Relaxed surfaces of MoMn (Pm-3m)

Miller indices refer to the conventional cell with roughly a = 3.0 Å. A slab's termination, or an adsorbate's site, needn't be the most stable one. Unless it was free, the lattice is the bulk crystal's, which may come from another functional.

A (210) slab (16 Mn and 16 Mo atoms, net moment 31.1 μB), relaxed in r2SCAN with the first 10 atoms held:
32
Lattice="3.0516 0 0 0 13.6473 0 0 0 25.4978" pbc="T T F"
Mn 1.526 4.777 11.384
Mn 1.526 11.6 11.384
Mo 0 0 12.067
Mo 0 6.824 12.067
Mn 1.526 2.047 12.749
Mn 1.526 8.871 12.749
Mo 0 4.094 13.431
Mo 0 10.918 13.431
Mn 1.526 6.141 14.114
Mn 1.526 12.965 14.114
Mn 1.526 12.946 7.355
Mo 0 1.418 7.983
Mo 0 7.724 8.204
Mn 1.526 10.106 8.52
Mn 1.526 3.384 8.729
Mo 0 5.599 9.223
Mo 0 12.233 9.289
Mn 1.526 0.665 9.995
Mn 1.526 7.6 10.204
Mo 0 2.757 10.706
Mo 0 9.551 10.663
Mo 0 1.367 14.835
Mo 0 8.161 14.792
Mn 1.526 3.318 15.293
Mn 1.526 10.253 15.502
Mo 0 12.332 16.208
Mo 0 5.319 16.275
Mn 1.526 7.533 16.769
Mn 1.526 0.812 16.977
Mo 0 3.194 17.294
Mo 0 9.5 17.515
Mn 1.526 11.619 18.143
